Relaxed structures from a DFT study of these cases:
- a 2-atom Mo cluster on graphene
- a single Mo adatom on graphene
- a 3-atom Mo cluster on graphene
- a 4-atom Mo cluster on graphene
- a 5-atom Mo cluster on graphene
- a 6-atom Mo cluster on graphene

They can include metastable forms and reference structures, such as a clean host or a free molecule. Learned potentials proposed many of the starting structures, and made any amorphous part.

A slab (C50Mo3, net moment 0.7 μB), relaxed in r2SCAN+rVV10:
53
Lattice="12.2745 0 0 6.1372 10.63 0 0 0 18.5" pbc="T T F"
C 4.904 4.249 1.784
C 6.144 4.965 1.786
C 6.149 2.111 1.891
C 4.915 2.825 1.89
C 7.372 2.817 1.894
C 7.37 4.243 1.896
C 3.677 4.969 1.891
C 6.132 6.387 1.898
C 15.95 6.396 1.892
C 4.898 7.101 1.895
C 9.822 0.001 2
C 3.684 0.701 2.049
C 6.139 0.703 1.959
C 8.594 0.705 1.976
C 11.048 0.709 2.036
C 3.682 2.118 2.008
C 8.596 2.121 1.963
C 2.451 2.833 2.05
C 9.823 2.832 2.021
C 14.722 4.256 2.009
C 8.599 4.957 2.013
C 13.496 4.965 2.049
C 13.498 6.381 2.017
C 7.365 7.095 2.014
C 14.726 7.091 1.961
C 12.274 8.504 2.031
C 14.728 8.508 1.975
C 17.183 8.51 1.965
C 6.136 9.217 2.022
C 11.047 9.211 2.05
C 13.5 9.212 1.997
C 15.954 9.216 1.977
C 11.047 10.626 2.016
C 13.505 10.627 1.974
C 0 0.001 2.055
C 1.227 0.708 2.084
C 11.048 2.125 2.054
C 13.499 2.124 2.088
C 12.274 2.835 2.084
C 9.825 4.247 2.052
C 12.274 4.253 2.083
C 11.048 4.96 2.083
C 8.596 6.38 2.05
C 11.048 6.378 2.081
C 9.822 7.088 2.086
C 12.273 7.088 2.05
C 7.363 8.511 2.053
C 9.82 8.505 2.081
C 8.592 9.213 2.083
C 8.592 10.629 2.083
Mo 4.414 3.957 4.001
Mo 6.607 5.222 4.018
Mo 5.486 4.556 5.771

A slab (C50Mo3, net moment 0.9 μB), relaxed in PBEsol:
53
Lattice="12.294 0 0 6.147 10.6469 0 0 0 18.5294" pbc="T T F"
C 7.379 0 1.944
C 6.15 0.711 1.939
C 8.606 0.71 1.945
C 6.147 2.13 1.937
C 8.607 2.127 1.945
C 7.376 2.836 1.937
C 2.461 0.028 2.032
C 4.926 0.007 1.965
C 9.834 0.001 1.964
C 12.288 0.007 2.009
C 1.227 0.722 2.018
C 3.695 0.721 1.991
C 11.061 0.713 1.98
C 3.689 2.135 1.974
C 11.065 2.131 1.982
C 13.523 2.137 2.001
C 2.459 2.842 1.99
C 4.919 2.838 1.954
C 9.836 2.836 1.972
C 12.293 2.84 1.999
C 7.375 4.248 1.96
C 2.459 4.259 1.994
C 4.913 4.255 1.97
C 9.838 4.251 2.008
C 12.298 4.257 2.018
C 8.607 4.95 2.006
C 3.685 4.967 1.987
C 6.14 4.956 1.984
C 11.071 4.963 2.045
C 13.525 4.968 2.014
C 6.124 6.372 2.018
C 13.527 6.386 2.016
C 15.975 6.385 1.997
C 4.905 7.094 2.011
C 7.366 7.088 2.048
C 12.302 7.096 2.044
C 14.751 7.098 1.996
C 12.302 8.519 2.005
C 14.752 8.517 1.979
C 17.202 8.52 2.004
C 6.127 9.239 2.029
C 11.081 9.236 2.007
C 13.526 9.228 1.97
C 15.977 9.229 1.976
C 8.604 6.367 2.092
C 11.085 6.377 2.087
C 7.364 8.524 2.1
C 9.854 8.53 2.095
C 8.611 9.242 2.07
C 9.844 7.094 2.151
Mo 7.287 7.195 4.246
Mo 8.481 9.204 4.276
Mo 9.502 7.258 4.408

A slab (C50Mo3, net moment 0.9 μB), relaxed in rev-vdW-DF2:
53
Lattice="12.3195 0 0 6.1598 10.669 0 0 0 18.5679" pbc="T T F"
C 6.162 0.713 1.949
C 2.466 0.026 2.029
C 4.935 0.006 1.966
C 7.394 0 1.954
C 9.854 0.001 1.974
C 12.314 0.006 2.01
C 1.23 0.722 2.019
C 3.702 0.722 1.993
C 8.624 0.712 1.958
C 11.085 0.714 1.988
C 3.697 2.139 1.982
C 6.16 2.134 1.951
C 8.625 2.132 1.959
C 11.088 2.135 1.992
C 13.551 2.14 2.007
C 2.464 2.848 1.999
C 4.929 2.844 1.966
C 7.392 2.843 1.952
C 9.857 2.843 1.983
C 12.319 2.846 2.006
C 2.464 4.268 2.003
C 4.923 4.264 1.981
C 7.39 4.258 1.971
C 9.858 4.261 2.01
C 12.323 4.266 2.021
C 3.693 4.977 1.996
C 6.153 4.968 1.993
C 8.625 4.963 2.006
C 11.094 4.974 2.042
C 13.553 4.978 2.018
C 6.138 6.386 2.026
C 13.555 6.399 2.017
C 16.009 6.399 2.003
C 4.917 7.109 2.015
C 12.327 7.111 2.036
C 14.782 7.113 2
C 12.327 8.537 2
C 14.783 8.534 1.984
C 17.239 8.537 2.006
C 13.554 9.248 1.974
C 16.011 9.248 1.983
C 6.142 9.256 2.025
C 11.102 9.254 1.997
C 8.623 6.381 2.085
C 11.106 6.391 2.075
C 7.381 7.103 2.072
C 9.864 7.109 2.139
C 7.379 8.542 2.096
C 9.874 8.546 2.078
C 8.627 9.259 2.077
Mo 7.32 7.204 4.327
Mo 8.508 9.224 4.339
Mo 9.541 7.285 4.466

A slab (C50Mo3), relaxed in PBEsol:
53
Lattice="12.294 0 0 6.147 10.6469 0 0 0 18.5294" pbc="T T F"
C 4.909 4.253 1.745
C 6.156 4.974 1.75
C 6.161 2.111 1.883
C 4.924 2.828 1.872
C 7.386 2.818 1.885
C 7.383 4.248 1.877
C 3.682 4.98 1.869
C 6.141 6.399 1.875
C 15.973 6.41 1.881
C 4.904 7.116 1.883
C 9.838 0.001 2.007
C 6.15 0.703 1.964
C 8.608 0.705 1.983
C 11.066 0.711 2.045
C 3.69 2.12 2.011
C 8.61 2.124 1.966
C 9.84 2.835 2.027
C 14.746 4.265 2.01
C 8.613 4.963 2.014
C 13.518 6.392 2.024
C 7.375 7.107 2.014
C 14.748 7.104 1.962
C 12.293 8.517 2.043
C 14.75 8.523 1.981
C 17.209 8.524 1.964
C 6.146 9.234 2.026
C 13.521 9.226 2.006
C 15.979 9.232 1.982
C 11.066 10.641 2.025
C 13.527 10.642 1.982
C 12.294 0.002 2.064
C 1.229 0.71 2.098
C 3.691 0.702 2.061
C 11.066 2.128 2.065
C 13.521 2.128 2.103
C 2.456 2.838 2.058
C 12.294 2.839 2.098
C 9.841 4.253 2.063
C 12.293 4.259 2.098
C 11.066 4.968 2.099
C 13.518 4.975 2.06
C 8.609 6.39 2.06
C 11.065 6.388 2.097
C 9.837 7.099 2.103
C 12.292 7.099 2.063
C 7.374 8.525 2.062
C 9.835 8.518 2.097
C 8.606 9.229 2.099
C 11.065 9.225 2.063
C 8.606 10.646 2.099
Mo 4.404 3.972 3.863
Mo 6.638 5.26 3.875
Mo 5.506 4.633 5.611

A slab (C50Mo3), relaxed in rev-vdW-DF2:
53
Lattice="12.3195 0 0 6.1598 10.669 0 0 0 18.5679" pbc="T T F"
C 4.919 4.263 1.795
C 6.168 4.984 1.794
C 6.172 2.117 1.901
C 4.933 2.834 1.895
C 7.4 2.826 1.901
C 7.399 4.258 1.894
C 3.689 4.989 1.899
C 6.155 6.412 1.899
C 16.007 6.42 1.907
C 4.916 7.129 1.907
C 9.858 0.001 2.015
C 6.162 0.705 1.973
C 8.626 0.707 1.992
C 11.089 0.712 2.045
C 3.696 2.125 2.011
C 8.627 2.129 1.973
C 2.459 2.843 2.049
C 9.86 2.842 2.026
C 14.775 4.272 2.012
C 8.632 4.974 2.011
C 8.628 6.404 2.048
C 13.547 6.405 2.028
C 7.392 7.122 2.012
C 14.78 7.118 1.977
C 12.319 8.535 2.045
C 14.781 8.54 1.995
C 17.245 8.541 1.978
C 13.55 9.245 2.015
C 6.159 9.252 2.028
C 16.013 9.251 1.995
C 11.088 10.664 2.026
C 13.554 10.665 1.992
C 12.319 0.002 2.061
C 1.231 0.711 2.086
C 3.698 0.704 2.055
C 11.089 2.133 2.06
C 13.549 2.132 2.088
C 12.319 2.845 2.086
C 9.861 4.262 2.054
C 12.318 4.268 2.086
C 11.089 4.979 2.086
C 13.546 4.984 2.055
C 11.088 6.402 2.086
C 9.858 7.114 2.087
C 12.318 7.114 2.06
C 7.39 8.543 2.055
C 9.856 8.536 2.085
C 8.624 9.248 2.087
C 11.088 9.245 2.06
C 8.623 10.668 2.087
Mo 4.438 3.965 3.954
Mo 6.667 5.25 3.955
Mo 5.566 4.585 5.711

A slab (C50Mo4, net moment 1 μB), relaxed in r2SCAN+rVV10:
54
Lattice="12.2745 0 0 6.1372 10.63 0 0 0 18.5" pbc="T T F"
C 8.588 4.958 1.838
C 9.818 4.242 1.895
C 8.582 6.382 1.892
C 0.003 0.002 2.025
C 2.457 0.005 1.999
C 4.91 0.002 2.008
C 1.228 0.71 2.008
C 3.684 0.71 1.999
C 6.137 0.703 2.012
C 8.592 0.697 2.01
C 11.049 0.703 2.025
C 1.234 2.126 1.999
C 3.686 2.127 1.999
C 6.133 2.117 1.996
C 8.59 2.107 1.971
C 11.055 2.116 2.002
C 2.457 2.835 1.999
C 4.905 2.832 1.994
C 7.36 2.813 1.97
C 9.822 2.811 1.957
C 12.285 2.832 1.99
C 7.353 4.245 1.95
C 12.294 4.244 1.995
C 2.457 4.251 2.008
C 4.9 4.253 1.996
C 3.677 4.963 2.012
C 6.116 4.967 1.97
C 11.06 4.956 2.025
C 13.507 4.958 2.015
C 6.119 6.385 1.97
C 11.058 6.385 2.035
C 13.51 6.381 2.047
C 15.954 6.38 2.025
C 4.899 7.092 2.01
C 7.346 7.101 1.956
C 9.821 7.1 2.027
C 12.293 7.098 2.05
C 14.73 7.089 2.045
C 7.359 8.516 2.002
C 9.822 8.525 1.995
C 12.281 8.51 2.047
C 14.732 8.505 2.046
C 17.182 8.508 2.025
C 6.132 9.217 2.025
C 8.594 9.223 1.989
C 11.047 9.218 2.015
C 13.505 9.213 2.045
C 15.956 9.213 2.036
C 13.503 10.627 2.025
C 15.96 10.626 2.025
Mo 9.76 4.072 4.159
Mo 7.517 4.348 4.235
Mo 10.716 6.199 4.245
Mo 8.39 6.427 4.156

A slab (C50Mo4, net moment 1 μB), relaxed in r2SCAN+rVV10:
54
Lattice="12.2745 0 0 6.1372 10.63 0 0 0 18.5" pbc="T T F"
C 9.823 4.251 1.926
C 8.611 4.951 1.905
C 6.126 6.384 1.92
C 2.456 0.01 2.005
C 9.821 0.002 2.021
C 12.274 0.006 1.984
C 1.225 0.714 1.984
C 3.68 0.709 2.026
C 8.593 0.703 2.037
C 11.044 0.711 1.993
C 3.674 2.123 2.004
C 6.137 2.115 2.041
C 8.6 2.116 2.012
C 11.046 2.127 1.971
C 13.498 2.129 1.975
C 2.449 2.833 1.98
C 4.899 2.824 2.002
C 7.365 2.812 2.022
C 9.819 2.828 1.964
C 12.271 2.835 1.963
C 4.892 4.237 1.968
C 7.377 4.244 1.98
C 12.275 4.254 1.969
C 14.725 4.251 1.975
C 6.13 4.947 1.976
C 3.668 4.956 1.967
C 11.052 4.963 1.962
C 13.498 4.961 1.987
C 8.609 6.372 1.967
C 11.061 6.378 2.007
C 13.502 6.377 2.017
C 15.946 6.377 1.999
C 4.891 7.096 1.981
C 7.37 7.097 1.988
C 9.838 7.095 2.016
C 12.28 7.088 2.032
C 14.725 7.088 2.027
C 7.37 8.527 1.977
C 9.83 8.513 2.04
C 14.73 8.505 2.042
C 17.18 8.516 2.002
C 6.134 9.225 1.979
C 8.595 9.226 2.003
C 15.953 9.216 2.028
C 4.912 0 2.058
C 6.137 0.698 2.066
C 12.28 8.505 2.062
C 11.055 9.216 2.066
C 13.503 9.211 2.063
C 13.504 10.627 2.064
Mo 6.165 6.392 4.097
Mo 6.628 4.13 4.182
Mo 8.384 7.103 4.182
Mo 8.347 5.129 5.223

A slab (C50Mo4, net moment 1 μB), relaxed in r2SCAN+rVV10:
54
Lattice="12.2745 0 0 6.1372 10.63 0 0 0 18.5" pbc="T T F"
C 12.271 4.245 1.816
C 11.04 4.952 1.814
C 12.28 2.818 1.915
C 9.799 4.248 1.905
C 13.511 4.965 1.919
C 11.046 6.385 1.932
C 13.519 6.388 1.913
C 12.277 7.1 1.935
C 2.456 0.002 2.038
C 1.229 0.707 2.019
C 3.681 0.708 2.039
C 11.046 0.696 2.036
C 1.239 2.118 1.972
C 3.688 2.124 2.021
C 6.138 2.123 2.042
C 8.581 2.119 2.031
C 11.046 2.115 1.988
C 2.462 2.83 1.979
C 4.911 2.832 2.03
C 7.361 2.831 2.024
C 9.808 2.826 1.98
C 2.473 4.245 1.965
C 4.916 4.249 2.025
C 7.362 4.254 2.004
C 3.689 4.956 2.006
C 6.136 4.961 2.022
C 8.576 4.963 1.958
C 3.693 6.382 2.014
C 6.138 6.379 2.025
C 8.584 6.383 1.975
C 4.912 7.088 2.034
C 7.359 7.09 2.015
C 9.803 7.094 1.977
C 14.742 7.096 1.996
C 4.911 8.506 2.044
C 7.362 8.506 2.033
C 9.812 8.509 2.023
C 12.278 8.518 2.016
C 14.734 8.513 2.028
C 6.135 9.213 2.043
C 8.587 9.214 2.037
C 11.043 9.221 2.038
C 13.506 9.218 2.034
C 15.959 9.214 2.048
C 6.137 10.628 2.034
C 4.909 0.001 2.051
C 7.365 0.003 2.053
C 6.138 0.709 2.052
C 8.589 0.706 2.052
C 15.958 10.629 2.052
Mo 11.242 3.913 3.861
Mo 13.401 5.545 4.214
Mo 11.538 6.6 4.222
Mo 11.64 4.698 5.845

A slab (C50Mo4, net moment 1 μB), relaxed in r2SCAN+rVV10:
54
Lattice="12.2745 0 0 6.1372 10.63 0 0 0 18.5" pbc="T T F"
C 3.686 0.713 1.73
C 3.679 2.122 1.73
C 2.451 0.004 1.891
C 4.911 0.003 1.925
C 2.454 2.832 1.925
C 4.913 2.831 1.891
C 1.214 0.711 1.95
C 6.154 0.705 1.952
C 8.596 0.708 2.041
C 11.042 0.709 2.045
C 6.151 2.124 1.95
C 8.597 2.126 2.045
C 11.044 2.126 2.041
C 13.485 2.131 1.952
C 7.379 2.839 2.018
C 12.265 2.839 2.013
C 4.911 4.267 1.984
C 7.372 4.255 2.03
C 9.821 4.251 2.048
C 12.27 4.255 2.026
C 14.726 4.268 1.978
C 3.679 4.972 1.985
C 6.137 4.965 2.028
C 8.594 4.96 2.048
C 11.048 4.96 2.043
C 13.502 4.964 2.021
C 6.136 6.381 2.047
C 8.592 6.377 2.043
C 11.049 6.377 2.038
C 13.503 6.382 2.039
C 15.955 6.384 2.026
C 4.91 7.088 2.043
C 7.366 7.083 2.047
C 9.821 7.081 2.026
C 12.274 7.083 2.039
C 14.727 7.088 2.038
C 7.365 8.499 2.028
C 9.823 8.492 1.985
C 12.274 8.501 2.021
C 14.728 8.505 2.043
C 17.182 8.504 2.048
C 6.13 9.21 2.03
C 8.591 9.198 1.984
C 11.05 9.196 1.978
C 13.506 9.21 2.026
C 15.955 9.213 2.048
C 13.511 10.626 2.013
C 18.397 10.626 2.018
C 9.821 2.836 2.052
C 15.955 10.629 2.052
Mo 2.296 0.241 4.167
Mo 5.069 2.594 4.167
Mo 4.607 0.418 4.26
Mo 2.758 2.417 4.259

A slab (C50Mo4, net moment 1.2 μB), relaxed in r2SCAN+rVV10:
54
Lattice="12.2745 0 0 6.1372 10.63 0 0 0 18.5" pbc="T T F"
C 8.59 4.96 1.828
C 9.818 4.242 1.887
C 8.583 6.381 1.884
C 0.001 0.001 2.026
C 2.457 0.006 1.996
C 4.91 0.002 2.005
C 1.23 0.71 2.007
C 3.685 0.711 1.994
C 6.138 0.703 2.011
C 8.591 0.697 2.01
C 11.049 0.702 2.027
C 1.233 2.125 1.996
C 3.685 2.128 1.994
C 6.133 2.117 1.992
C 8.588 2.106 1.969
C 11.053 2.116 2.004
C 2.458 2.836 1.994
C 4.906 2.833 1.989
C 7.361 2.813 1.968
C 9.823 2.811 1.957
C 12.286 2.832 1.988
C 7.354 4.246 1.956
C 12.294 4.242 1.993
C 2.456 4.251 2.006
C 4.9 4.253 1.992
C 3.678 4.964 2.011
C 6.117 4.968 1.968
C 11.06 4.956 2.021
C 13.508 4.958 2.016
C 6.118 6.384 1.968
C 11.056 6.383 2.037
C 15.953 6.379 2.026
C 4.9 7.092 2.01
C 7.347 7.101 1.956
C 9.822 7.1 2.023
C 7.359 8.515 2.004
C 9.821 8.526 1.993
C 17.181 8.508 2.028
C 6.133 9.217 2.027
C 8.596 9.224 1.988
C 11.048 9.22 2.016
C 15.957 9.212 2.041
C 13.501 10.626 2.026
C 15.958 10.625 2.028
C 13.509 6.38 2.058
C 12.294 7.098 2.068
C 14.731 7.089 2.053
C 12.28 8.509 2.058
C 14.73 8.505 2.054
C 13.504 9.213 2.053
Mo 9.756 4.074 4.149
Mo 8.389 6.424 4.146
Mo 7.512 4.346 4.248
Mo 10.717 6.2 4.237

A slab (C50Mo4), relaxed in r2SCAN+rVV10:
54
Lattice="12.2745 0 0 6.1372 10.63 0 0 0 18.5" pbc="T T F"
C 12.28 2.818 1.93
C 9.803 4.248 1.936
C 12.271 4.244 1.884
C 11.041 4.954 1.888
C 2.455 0.001 2.004
C 4.909 0.001 2.022
C 7.366 0.002 2.042
C 1.228 0.708 1.994
C 3.681 0.708 2.007
C 6.138 0.71 2.031
C 8.59 0.707 2.045
C 11.047 0.696 2.027
C 1.237 2.116 1.963
C 3.688 2.124 1.997
C 6.139 2.122 2.023
C 8.581 2.119 2.03
C 11.047 2.113 1.994
C 2.463 2.832 1.972
C 4.913 2.832 2.009
C 7.363 2.832 2.016
C 9.809 2.828 1.997
C 2.471 4.244 1.983
C 4.916 4.247 2.009
C 7.364 4.252 1.997
C 3.691 4.956 2.005
C 6.138 4.961 2.007
C 8.578 4.963 1.968
C 13.509 4.965 1.984
C 3.693 6.379 2.019
C 6.137 6.377 2.009
C 8.585 6.383 1.975
C 11.047 6.387 1.986
C 13.517 6.388 1.97
C 4.911 7.086 2.024
C 7.36 7.09 1.999
C 9.804 7.097 1.985
C 12.275 7.106 1.97
C 14.739 7.094 2.019
C 4.91 8.506 2.032
C 7.361 8.505 2.009
C 9.812 8.509 2.005
C 12.276 8.516 2.016
C 14.732 8.513 2.035
C 6.133 9.212 2.022
C 8.585 9.216 2.008
C 11.043 9.222 2.018
C 13.509 9.22 2.034
C 15.958 9.214 2.043
C 6.136 10.627 2.013
C 15.957 10.627 2.044
Mo 11.225 3.84 3.937
Mo 13.383 5.513 4.289
Mo 11.583 6.54 4.297
Mo 11.602 4.497 5.937

A slab (C50Mo4, net moment 1 μB), relaxed in PBEsol:
54
Lattice="12.294 0 0 6.147 10.6469 0 0 0 18.5294" pbc="T T F"
C 3.693 0.716 1.677
C 3.684 2.123 1.676
C 2.457 0.008 1.865
C 4.915 0.009 1.923
C 1.215 0.713 1.937
C 6.166 0.705 1.948
C 6.162 2.127 1.937
C 13.505 2.135 1.949
C 2.462 2.83 1.923
C 4.92 2.831 1.864
C 8.61 0.709 2.041
C 11.059 0.71 2.043
C 8.611 2.129 2.043
C 11.061 2.13 2.041
C 7.392 2.844 2.013
C 12.284 2.845 2.017
C 4.918 4.271 1.992
C 7.384 4.262 2.028
C 12.288 4.263 2.037
C 14.749 4.272 2
C 3.684 4.977 2.004
C 6.147 4.972 2.033
C 13.523 4.971 2.042
C 15.981 6.392 2.043
C 9.836 7.094 2.043
C 7.376 8.514 2.033
C 9.839 8.508 2.004
C 12.294 8.516 2.042
C 6.139 9.224 2.028
C 8.605 9.216 1.992
C 11.068 9.214 2
C 13.53 9.223 2.037
C 13.533 10.642 2.017
C 18.426 10.643 2.013
C 9.837 2.841 2.052
C 9.836 4.259 2.053
C 8.608 4.969 2.051
C 11.065 4.969 2.054
C 6.146 6.391 2.057
C 8.605 6.389 2.054
C 11.067 6.389 2.056
C 13.524 6.391 2.061
C 4.917 7.098 2.054
C 7.378 7.095 2.057
C 12.293 7.096 2.061
C 14.751 7.098 2.056
C 14.752 8.518 2.054
C 17.21 8.517 2.051
C 15.981 9.227 2.052
C 15.981 10.645 2.052
Mo 2.32 0.238 4.094
Mo 5.057 2.601 4.094
Mo 4.629 0.435 4.199
Mo 2.748 2.404 4.199

A slab (C50Mo4, net moment 0.8 μB), relaxed in rev-vdW-DF2:
54
Lattice="12.3195 0 0 6.1598 10.669 0 0 0 18.5679" pbc="T T F"
C 3.699 0.719 1.714
C 3.692 2.127 1.714
C 2.461 0.009 1.899
C 4.93 2.836 1.899
C 4.925 0.009 1.95
C 1.215 0.714 1.951
C 6.179 0.706 1.959
C 8.628 0.711 2.04
C 11.082 0.712 2.04
C 6.176 2.13 1.951
C 8.629 2.134 2.04
C 11.083 2.135 2.04
C 13.533 2.138 1.959
C 2.466 2.836 1.951
C 7.407 2.849 2.012
C 9.857 2.848 2.05
C 12.31 2.849 2.019
C 4.928 4.279 1.995
C 7.399 4.27 2.025
C 12.313 4.271 2.04
C 14.78 4.281 2.007
C 3.692 4.988 2.003
C 6.159 4.982 2.028
C 8.625 4.979 2.047
C 13.552 4.98 2.045
C 6.159 6.404 2.049
C 8.624 6.402 2.048
C 16.014 6.406 2.038
C 4.929 7.112 2.048
C 7.393 7.11 2.049
C 9.857 7.109 2.039
C 7.392 8.532 2.029
C 9.86 8.527 2.003
C 12.32 8.533 2.045
C 17.246 8.535 2.047
C 6.152 9.243 2.025
C 8.623 9.234 1.995
C 11.092 9.233 2.007
C 13.557 9.243 2.04
C 13.561 10.665 2.019
C 16.014 10.667 2.05
C 18.464 10.665 2.012
C 9.856 4.268 2.051
C 11.089 4.978 2.054
C 11.09 6.401 2.055
C 13.553 6.404 2.061
C 12.319 7.109 2.061
C 14.781 7.113 2.055
C 14.783 8.536 2.054
C 16.015 9.247 2.051
Mo 2.32 0.237 4.173
Mo 5.071 2.608 4.172
Mo 4.646 0.433 4.275
Mo 2.745 2.412 4.275

A slab (C50Mo4), relaxed in PBEsol:
54
Lattice="12.294 0 0 6.147 10.6469 0 0 0 18.5294" pbc="T T F"
C 12.288 4.248 1.67
C 11.058 4.959 1.672
C 13.528 4.972 1.808
C 11.065 6.394 1.81
C 13.538 6.4 1.821
C 12.297 7.117 1.822
C 12.304 2.825 1.901
C 9.818 4.259 1.903
C 1.236 0.71 2.049
C 1.247 2.116 1.982
C 11.059 2.117 1.97
C 2.466 2.831 2
C 9.827 2.828 1.971
C 2.467 4.254 1.965
C 7.373 4.264 2.05
C 3.692 4.967 2.037
C 8.585 4.976 1.984
C 3.698 6.394 2.029
C 8.595 6.39 2.002
C 9.827 7.102 1.968
C 14.761 7.109 1.969
C 9.832 8.519 2.039
C 12.3 8.53 1.969
C 14.756 8.526 2.011
C 11.065 9.238 2.03
C 13.53 9.233 2.011
C 2.463 0 2.079
C 4.918 0 2.071
C 7.376 0.003 2.06
C 3.688 0.71 2.078
C 6.149 0.71 2.073
C 8.603 0.709 2.067
C 11.065 0.694 2.055
C 3.694 2.127 2.063
C 6.149 2.127 2.084
C 8.592 2.121 2.056
C 4.919 2.838 2.081
C 7.373 2.835 2.065
C 4.918 4.257 2.08
C 6.146 4.972 2.079
C 6.146 6.388 2.079
C 4.917 7.099 2.071
C 7.372 7.101 2.064
C 7.375 8.518 2.082
C 17.211 8.52 2.074
C 6.144 9.228 2.084
C 8.603 9.226 2.081
C 15.985 9.229 2.06
C 6.146 10.643 2.064
C 15.984 10.645 2.067
Mo 11.266 3.892 3.61
Mo 13.462 5.463 4.053
Mo 11.52 6.577 4.056
Mo 11.797 4.81 5.644

A slab (C50Mo4), relaxed in rev-vdW-DF2:
54
Lattice="12.3195 0 0 6.1598 10.669 0 0 0 18.5679" pbc="T T F"
C 12.326 2.828 1.942
C 9.838 4.265 1.941
C 12.316 4.263 1.856
C 11.086 4.973 1.855
C 2.466 0 2.025
C 4.928 -0.001 2.035
C 7.392 0.003 2.037
C 1.235 0.71 2.007
C 3.696 0.71 2.027
C 6.161 0.712 2.037
C 8.62 0.709 2.031
C 11.087 0.696 2.017
C 1.245 2.121 1.98
C 3.701 2.131 2.019
C 6.161 2.13 2.032
C 8.61 2.126 2.017
C 11.084 2.119 1.975
C 2.472 2.84 1.994
C 4.93 2.843 2.029
C 7.388 2.841 2.018
C 9.844 2.835 1.975
C 2.478 4.261 2.009
C 4.932 4.264 2.03
C 7.389 4.27 2.007
C 3.701 4.976 2.029
C 6.159 4.981 2.024
C 8.607 4.984 1.979
C 13.556 4.985 2
C 3.705 6.404 2.03
C 6.159 6.401 2.027
C 8.615 6.406 1.993
C 11.091 6.408 1.999
C 13.566 6.416 1.978
C 4.927 7.112 2.035
C 7.386 7.116 2.018
C 9.843 7.121 2.008
C 12.325 7.133 1.978
C 14.792 7.122 2.022
C 4.928 8.537 2.036
C 7.389 8.536 2.029
C 9.85 8.539 2.028
C 12.324 8.548 2.022
C 14.786 8.544 2.03
C 6.156 9.246 2.032
C 8.618 9.248 2.03
C 16.018 9.248 2.037
C 11.086 9.256 2.03
C 13.558 9.253 2.031
C 6.158 10.664 2.019
C 16.015 10.665 2.031
Mo 11.217 3.783 3.827
Mo 13.376 5.41 4.323
Mo 11.549 6.468 4.321
Mo 11.587 4.425 5.873

A slab (C50Mo5, net moment 3 μB), relaxed in r2SCAN+rVV10:
55
Lattice="12.2745 0 0 6.1372 10.63 0 0 0 18.5" pbc="T T F"
C 4.916 8.509 1.848
C 15.955 9.227 1.838
C 9.812 0.022 1.887
C 8.578 0.724 1.935
C 3.683 6.356 1.898
C 4.911 7.076 1.9
C 14.719 7.075 1.939
C 14.717 8.502 1.923
C 0.011 0.01 1.995
C 2.459 0.002 2.045
C 4.908 0.001 2.034
C 7.358 0.009 1.96
C 1.239 0.715 2.047
C 3.681 0.708 2.046
C 6.131 0.711 2.004
C 11.049 0.722 1.982
C 3.682 2.123 2.038
C 6.138 2.126 2.008
C 8.589 2.131 1.985
C 11.048 2.144 2.034
C 2.455 2.831 2.046
C 4.909 2.83 2.018
C 7.362 2.835 2.005
C 9.82 2.84 2.018
C 2.452 4.244 2.022
C 4.913 4.239 1.993
C 7.369 4.251 2.013
C 9.822 4.255 2.042
C 3.681 4.943 1.977
C 6.141 4.954 1.989
C 8.593 4.96 2.029
C 13.5 4.952 2.034
C 6.15 6.367 1.961
C 8.598 6.376 2.029
C 13.496 6.369 2.019
C 7.373 7.083 1.99
C 12.267 7.084 2.047
C 7.381 8.499 1.992
C 12.268 8.507 2.034
C 6.151 9.216 1.951
C 8.594 9.209 2.032
C 11.042 9.215 2.049
C 13.488 9.22 1.972
C 1.23 2.128 2.057
C 12.273 2.837 2.056
C 12.274 4.253 2.057
C 11.047 4.96 2.059
C 11.048 6.378 2.062
C 9.82 7.086 2.053
C 9.821 8.502 2.051
Mo 16.97 9.724 3.841
Mo 4.432 6.998 4.183
Mo 14.819 8.176 4.263
Mo 6.026 8.124 5.531
Mo 16.373 9.1 6.031

A slab (C50Mo5, net moment 1 μB), relaxed in r2SCAN+rVV10:
55
Lattice="12.2745 0 0 6.1372 10.63 0 0 0 18.5" pbc="T T F"
C 9.816 8.498 1.714
C 11.054 9.213 1.711
C 11.062 6.353 1.816
C 9.827 7.077 1.806
C 12.289 7.061 1.814
C 12.28 8.493 1.799
C 2.448 0.021 1.922
C 3.667 0.726 1.921
C 12.275 4.246 1.937
C 11.053 4.939 1.921
C 13.507 4.957 1.936
C 13.518 6.362 1.918
C 4.915 0.01 1.954
C 12.268 0.005 2.034
C 1.222 0.718 1.976
C 6.142 0.728 2.021
C 3.678 2.135 1.976
C 11.048 2.127 2.03
C 13.5 2.131 1.975
C 2.452 2.839 1.975
C 4.909 2.843 2.033
C 9.821 2.833 2.05
C 12.272 2.832 1.984
C 9.821 4.245 2.009
C 2.458 4.253 1.983
C 3.681 4.96 2.028
C 3.683 6.376 2.047
C 14.735 7.082 2.004
C 7.346 8.509 2.023
C 8.581 9.214 1.958
C 7.374 0.012 2.076
C 9.822 0.002 2.103
C 8.6 0.716 2.104
C 11.046 0.71 2.064
C 6.139 2.141 2.062
C 8.594 2.13 2.095
C 7.368 2.839 2.1
C 4.91 4.254 2.063
C 7.367 4.252 2.11
C 8.595 4.949 2.078
C 6.135 4.96 2.104
C 6.128 6.375 2.104
C 8.59 6.381 2.082
C 4.905 7.087 2.092
C 7.35 7.085 2.078
C 14.739 8.496 2.072
C 17.179 8.503 2.098
C 6.124 9.218 2.061
C 13.501 9.216 2.074
C 15.955 9.21 2.107
Mo 10.904 8.053 3.627
Mo 8.646 8.974 4.278
Mo 11.23 10.469 4.275
Mo 8.651 6.881 4.399
Mo 13.046 9.425 4.392
